Relaxed surfaces of SnO2 (P42/mnm)

Miller indices refer to the conventional cell with roughly a = 4.7 Å, c = 3.2 Å. A slab's termination, or an adsorbate's site, needn't be the most stable one. Unless it was free, the lattice is the bulk crystal's, which may come from another functional.

A (110) slab (12 O and 6 Sn atoms), relaxed in r2SCAN:
18
Lattice="3.2007 0 0 0 6.7317 0 0 0 23.6248" pbc="T T F"
O 0 0 7.133
Sn 1.6 0 8.302
O 1.6 2.119 8.281
O 1.6 4.613 8.281
Sn 0 3.366 8.517
O 0 0 9.755
O 0 3.366 10.51
Sn 0 0 11.812
O 1.6 1.336 11.812
Sn 1.6 3.366 11.812
O 1.6 5.396 11.812
O 0 3.366 13.115
O 0 0 13.87
Sn 0 3.366 15.108
Sn 1.6 0 15.323
O 1.6 2.119 15.344
O 1.6 4.613 15.344
O 0 0 16.492

A (110) slab with OH added as an adsorbate (1 H, 25 O and 12 Sn atoms, net moment 1 μB), relaxed in r2SCAN with the first 22 atoms held:
38
Lattice="6.4014 0 0 0 6.7317 0 0 0 23.6248" pbc="T T F"
O 0 0 5.883
O 3.201 0 5.883
O 1.6 2.119 7.031
O 4.801 2.119 7.031
O 1.6 4.613 7.031
O 4.801 4.613 7.031
Sn 1.6 0 7.052
Sn 4.801 0 7.052
Sn 0 3.366 7.267
Sn 3.201 3.366 7.267
O 0 0 8.505
O 3.201 0 8.505
O 0 3.366 9.26
O 3.201 3.366 9.26
Sn 0 0 10.562
Sn 3.201 0 10.562
O 1.6 1.336 10.562
O 4.801 1.336 10.562
Sn 1.6 3.366 10.562
Sn 4.801 3.366 10.562
O 1.6 5.396 10.562
O 4.801 5.396 10.562
O 3.201 3.391 11.816
O 0 3.371 11.939
O 0 6.72 12.574
O 3.2 6.702 12.647
Sn 3.2 3.392 13.793
Sn 1.557 0.01 13.958
Sn 4.844 0.007 13.958
O 1.69 2.075 13.964
O 4.711 2.074 13.967
O 1.654 4.67 14.045
O 4.745 4.67 14.044
Sn 0 3.351 14.085
O 6.401 0.094 15.181
O 3.2 0.056 15.324
O 0.006 3.261 16.039
H 0.009 2.329 16.296

A (110) slab (24 O and 12 Sn atoms), relaxed in HSE06+D4 with the first 22 atoms held:
36
Lattice="6.4014 0 0 0 6.7317 0 0 0 23.6248" pbc="T T F"
O 0 0 5.883
O 3.201 0 5.883
O 1.6 2.119 7.031
O 4.801 2.119 7.031
O 1.6 4.613 7.031
O 4.801 4.613 7.031
Sn 1.6 0 7.052
Sn 4.801 0 7.052
Sn 0 3.366 7.267
Sn 3.201 3.366 7.267
O 0 0 8.505
O 3.201 0 8.505
O 0 3.366 9.26
O 3.201 3.366 9.26
Sn 0 0 10.562
Sn 3.201 0 10.562
O 1.6 1.336 10.562
O 4.801 1.336 10.562
Sn 1.6 3.366 10.562
Sn 4.801 3.366 10.562
O 1.6 5.396 10.562
O 4.801 5.396 10.562
O 0 3.366 11.848
O 3.201 3.366 11.848
O 0 0 12.602
O 3.201 0 12.602
Sn 0 3.366 13.826
Sn 3.201 3.366 13.826
Sn 1.6 0 14.045
Sn 4.801 0 14.045
O 1.6 2.125 14.054
O 4.801 2.125 14.054
O 1.6 4.607 14.054
O 4.801 4.607 14.054
O 0 0 15.199
O 3.201 0 15.199

A (110) slab with OH added as an adsorbate (1 H, 25 O and 12 Sn atoms, net moment 1 μB), relaxed in HSE06+D4 with the first 22 atoms held:
38
Lattice="6.4014 0 0 0 6.7317 0 0 0 23.6248" pbc="T T F"
O 0 0 5.883
O 3.201 0 5.883
O 1.6 2.119 7.031
O 4.801 2.119 7.031
O 1.6 4.613 7.031
O 4.801 4.613 7.031
Sn 1.6 0 7.052
Sn 4.801 0 7.052
Sn 0 3.366 7.267
Sn 3.201 3.366 7.267
O 0 0 8.505
O 3.201 0 8.505
O 0 3.366 9.26
O 3.201 3.366 9.26
Sn 0 0 10.562
Sn 3.201 0 10.562
O 1.6 1.336 10.562
O 4.801 1.336 10.562
Sn 1.6 3.366 10.562
Sn 4.801 3.366 10.562
O 1.6 5.396 10.562
O 4.801 5.396 10.562
O 3.201 3.39 11.797
O 0 3.369 11.918
O 0 6.714 12.557
O 3.2 6.7 12.636
Sn 3.199 3.385 13.763
Sn 1.554 0.004 13.926
Sn 4.845 0.003 13.925
O 1.69 2.071 13.924
O 4.709 2.071 13.925
Sn 6.4 3.347 14.039
O 1.656 4.663 14.003
O 4.742 4.663 14.001
O 6.4 0.089 15.137
O 3.199 0.043 15.298
O 6.401 3.244 15.983
H 6.383 2.317 16.243
